Relaxed structures: Pnma LaScO3(100) on Pm-3m KZnF3(110)

1 cell of LaScO3(100) on 2 of KZnF3(110), with [001] along [1-10]; the film is strained by +0.6% and −0.2% in the plane and −0.1% along its normal. The learned potential PET-MAD placed the film on the substrate, for up to three pairs of terminations. DFT then relaxed up to 6 Å on each side of the interface, with the rest of the substrate held and the rest of the film rigid, and the same atoms of each slab alone.

The interface (42 F, 14 K, 14 La, 42 O, 14 Sc and 14 Zn atoms), relaxed in r2SCAN+rVV10:
140
Lattice="0 5.7055 0 -8.0688 0 0 0 0 53.76" pbc="T T F"
F -6.051 4.292 7.248
F -2.017 4.292 7.248
K -4.035 5.515 8.325
K -0.001 5.515 8.325
F -4.037 2.564 8.407
F -0.003 2.564 8.407
Zn -6.054 2.871 8.465
Zn -2.019 2.871 8.465
F -6.052 1.279 9.659
F -2.017 1.279 9.659
F -6.055 4.135 10.007
F -2.02 4.135 10.007
Zn -6.052 5.703 11.25
Zn -2.018 5.703 11.25
F -4.034 0.022 11.254
F 0 0.022 11.254
K -4.035 2.811 11.28
K 0 2.811 11.28
F -6.052 1.426 12.685
F -2.017 1.426 12.685
F -6.052 4.279 12.685
F -2.017 4.279 12.685
K -4.034 0 14.112
K 0 0 14.112
Zn -6.052 2.853 14.112
F -4.034 2.853 14.112
Zn -2.017 2.853 14.112
F 0 2.853 14.112
F -6.052 1.426 15.538
F -2.017 1.426 15.538
F -6.052 4.279 15.538
F -2.017 4.279 15.538
Zn -6.052 0 16.964
F -4.034 0 16.964
Zn -2.017 0 16.964
F 0 0 16.964
K -4.034 2.853 16.964
K 0 2.853 16.964
F -6.052 1.426 18.391
F -2.017 1.426 18.391
F -6.052 4.279 18.391
F -2.017 4.279 18.391
K -4.034 0 19.817
K 0 0 19.817
Zn -6.052 2.853 19.817
F -4.034 2.853 19.817
Zn -2.017 2.853 19.817
F 0 2.853 19.817
F -6.052 1.426 21.244
F -2.017 1.426 21.244
F -6.052 4.279 21.244
F -2.017 4.279 21.244
F 0 5.644 22.623
F -4.034 0.02 22.662
K -8.068 2.837 22.659
K -4.033 2.825 22.664
Zn -6.043 5.704 22.667
Zn -2.024 5.704 22.667
F -6.128 1.457 24.058
F -1.939 1.456 24.059
F -5.976 4.267 24.112
F -2.09 4.266 24.111
K -8.068 5.579 25.273
F -4.032 2.455 25.512
K -4.032 5.563 25.481
Zn -6.003 2.823 25.578
Zn -2.062 2.823 25.578
F -8.066 2.935 25.554
F -6.445 1.105 26.778
F -1.62 1.106 26.779
O -5.842 3.788 27.254
O -2.224 3.789 27.253
La -8.066 2.727 28.183
O -4.032 0.407 28.259
Sc -6.005 5.508 28.383
Sc -2.06 5.508 28.383
La -4.032 2.73 28.55
O -8.067 5.051 28.584
O -6.466 1.526 29.537
O -1.598 1.525 29.538
O -5.628 4.381 30.055
O -2.438 4.38 30.055
O -4.032 2.15 31.028
La -8.067 5.633 30.99
Sc -6.041 2.7 31.229
Sc -2.024 2.7 31.228
O -8.067 3.26 31.378
La -4.033 5.511 31.468
O -6.466 1.031 32.416
O -1.6 1.031 32.417
O -5.621 3.879 32.93
O -2.441 3.879 32.93
O -4.035 0.427 33.923
La -8.066 2.652 33.86
Sc -6.05 5.564 34.111
Sc -2.014 5.565 34.111
O -8.065 5.002 34.302
La -4.03 2.774 34.36
O -6.471 1.548 35.288
O -1.585 1.548 35.287
O -5.622 4.4 35.823
O -2.442 4.399 35.821
O -4.03 2.15 36.81
La -8.065 5.629 36.752
Sc -6.048 2.713 37
Sc -2.013 2.713 36.999
O 0 3.281 37.188
La -4.032 5.504 37.25
O -6.479 1.025 38.181
O -1.588 1.025 38.181
O -5.621 3.879 38.709
O -2.441 3.879 38.709
La -8.066 2.652 39.639
O -4.035 0.427 39.702
Sc -6.05 5.564 39.89
Sc -2.014 5.565 39.89
La -4.03 2.774 40.139
O -8.065 5.002 40.081
O -6.471 1.548 41.068
O -1.585 1.548 41.066
O -5.622 4.4 41.602
O -2.442 4.399 41.6
La -8.065 5.616 42.492
O -4.032 2.171 42.663
Sc -6.06 2.742 42.792
Sc -2.004 2.742 42.794
O -8.067 3.282 42.982
La -4.031 5.466 43.052
O -6.455 0.99 43.887
O -1.61 0.985 43.883
O -5.648 3.927 44.497
O -2.415 3.926 44.496
O -4.032 0.273 45.505
La -8.064 2.751 45.506
Sc -6.146 0.035 45.595
Sc -1.916 0.034 45.594
La -4.031 2.594 45.803
O -8.065 5.055 45.899
O -6.166 1.823 46.53
O -1.898 1.823 46.525

The strained slab of Pnma LaScO3(100) alone (14 La, 42 O and 14 Sc atoms), relaxed in r2SCAN+rVV10:
70
Lattice="0 5.7055 0 -8.0688 0 0 0 0 33.6" pbc="T T F"
O -5.928 3.599 7.274
O -2.135 3.598 7.274
O -4.032 0.354 7.906
La -8.066 2.819 8.008
Sc -5.953 5.383 8.194
Sc -2.11 5.383 8.194
La -4.031 2.664 8.307
O -8.066 5.175 8.268
O -6.432 1.485 9.299
O -1.631 1.485 9.299
O -5.657 4.429 9.913
O -2.407 4.428 9.912
La -8.066 5.656 10.742
O -4.031 2.147 10.835
Sc -6.036 2.682 11.005
Sc -2.026 2.682 11.004
O -8.066 3.247 11.094
La -4.032 5.509 11.304
O -6.474 1.035 12.214
O -1.59 1.035 12.215
O -5.62 3.868 12.724
O -2.44 3.868 12.724
O -4.034 0.416 13.717
La -8.065 2.642 13.654
Sc -6.048 5.554 13.905
Sc -2.013 5.554 13.905
O -8.064 4.991 14.095
La -4.029 2.763 14.154
O -6.47 1.537 15.082
O -1.584 1.537 15.081
O -5.621 4.389 15.617
O -2.441 4.388 15.615
La -8.064 5.618 16.545
O -4.029 2.14 16.604
Sc -6.047 2.703 16.794
Sc -2.012 2.703 16.793
O 0.001 3.27 16.982
La -4.031 5.493 17.044
O -6.477 1.015 17.975
O -1.587 1.015 17.975
O -5.62 3.868 18.503
O -2.44 3.868 18.503
La -8.065 2.642 19.433
O -4.034 0.416 19.496
Sc -6.048 5.554 19.684
Sc -2.013 5.554 19.684
La -4.029 2.763 19.933
O -8.064 4.991 19.875
O -6.47 1.537 20.861
O -1.584 1.537 20.86
O -5.621 4.389 21.396
O -2.441 4.388 21.394
La -8.064 5.605 22.285
O -4.031 2.161 22.457
Sc -6.059 2.731 22.586
Sc -2.003 2.731 22.587
O -8.066 3.271 22.776
La -4.03 5.455 22.846
O -6.454 0.979 23.681
O -1.609 0.975 23.676
O -5.647 3.916 24.291
O -2.414 3.915 24.29
O -4.03 0.263 25.299
La -8.063 2.74 25.299
Sc -6.145 0.024 25.389
Sc -1.915 0.024 25.387
La -4.03 2.584 25.597
O -8.064 5.045 25.692
O -6.165 1.812 26.324
O -1.897 1.813 26.319
